Relaxed structures from a DFT study of the reaction CO2* → CO* + O* on Al-terminated RuAl(100) precovered with 16.7 O per nm²

They can include metastable forms and reference structures, such as a clean host or a free molecule. Learned potentials proposed many of the starting structures, and made any amorphous part.

A slab (Al48O18Ru36), relaxed in rev-vdW-DF2 with the first 48 atoms held:
102
Lattice="10.7907 0 0 -4.1503 9.9606 0 0 0 27.5" pbc="T T F"
Al 0 0 6
Al 4.15 0.83 6
Al 8.3 1.66 6
Al 1.66 2.49 6
Al 5.81 3.32 6
Al -0.83 4.15 6
Al 3.32 4.98 6
Al 7.471 5.81 6
Al 0.83 6.64 6
Al 4.98 7.471 6
Al -1.66 8.3 6
Al 2.49 9.131 6
Ru 2.075 0.415 7.496
Ru 6.225 1.245 7.496
Ru -0.415 2.075 7.496
Ru 3.735 2.905 7.496
Ru 7.886 3.735 7.496
Ru 1.245 4.565 7.496
Ru 5.395 5.395 7.496
Ru -1.245 6.225 7.496
Ru 2.905 7.056 7.496
Ru 7.055 7.886 7.496
Ru 0.415 8.716 7.496
Ru 4.565 9.546 7.496
Al 0 0 8.993
Al 4.15 0.83 8.993
Al 8.3 1.66 8.993
Al 1.66 2.49 8.993
Al 5.81 3.32 8.993
Al -0.83 4.15 8.993
Al 3.32 4.98 8.993
Al 7.471 5.81 8.993
Al 0.83 6.64 8.993
Al 4.98 7.471 8.993
Al -1.66 8.3 8.993
Al 2.49 9.131 8.993
Ru 2.075 0.415 10.489
Ru 6.225 1.245 10.489
Ru -0.415 2.075 10.489
Ru 3.735 2.905 10.489
Ru 7.886 3.735 10.489
Ru 1.245 4.565 10.489
Ru 5.395 5.395 10.489
Ru -1.245 6.225 10.489
Ru 2.905 7.056 10.489
Ru 7.055 7.886 10.489
Ru 0.415 8.716 10.489
Ru 4.565 9.546 10.489
Al 4.171 0.88 11.945
Al 1.702 2.483 11.905
Al 5.799 3.279 11.898
Al -0.767 4.195 11.939
Al 3.351 4.965 11.934
Al 6.584 9.895 11.941
Al 8.282 1.577 12.018
Al 7.495 5.924 11.964
Al 0.755 6.573 11.959
Al 5.001 7.447 11.985
Al -1.67 8.241 11.967
Al 2.485 9.242 11.977
Ru -0.366 2.068 13.345
Ru 7.895 3.837 13.3
Ru 2.747 7.093 13.339
Ru 2.033 0.413 13.359
Ru 1.339 4.452 13.392
Ru 5.503 5.272 13.393
Ru 0.416 8.736 13.388
Ru 4.54 9.424 13.447
Ru 3.783 2.912 13.513
Ru -1.252 6.163 13.49
Ru 7.057 7.954 13.531
Ru 6.208 1.407 13.579
O 9.325 3.188 14.743
O 3.851 6.127 14.841
O -0.753 9.723 14.77
O 0.702 1.122 14.906
O 1.631 7.968 14.937
O 2.398 3.43 15.035
O 4.946 2.333 15.215
Al 5.326 7.157 15.204
Al 7.725 5.255 15.442
Al 2.748 9.391 15.409
Al 8.019 2.153 15.523
Al 10.07 0.013 15.564
O 4.454 8.663 15.634
Al -0.156 4.268 15.676
O -1.332 5.667 15.731
Al 0.204 7.01 15.748
Al 2.915 4.97 15.895
O -3.597 8.701 15.887
Al 4.379 0.799 15.995
Al 5.422 4.009 16.045
Al 1.587 2.156 16.094
O 1.224 5.58 16.107
O 6.176 5.862 16.118
O 7.195 3.612 16.23
Al -1.884 9.117 16.168
O 8.992 1.071 16.432
O 5.863 0.166 16.597
O 2.7 0.921 16.772
O 0.409 3.12 16.847
O -0.689 8.065 16.786
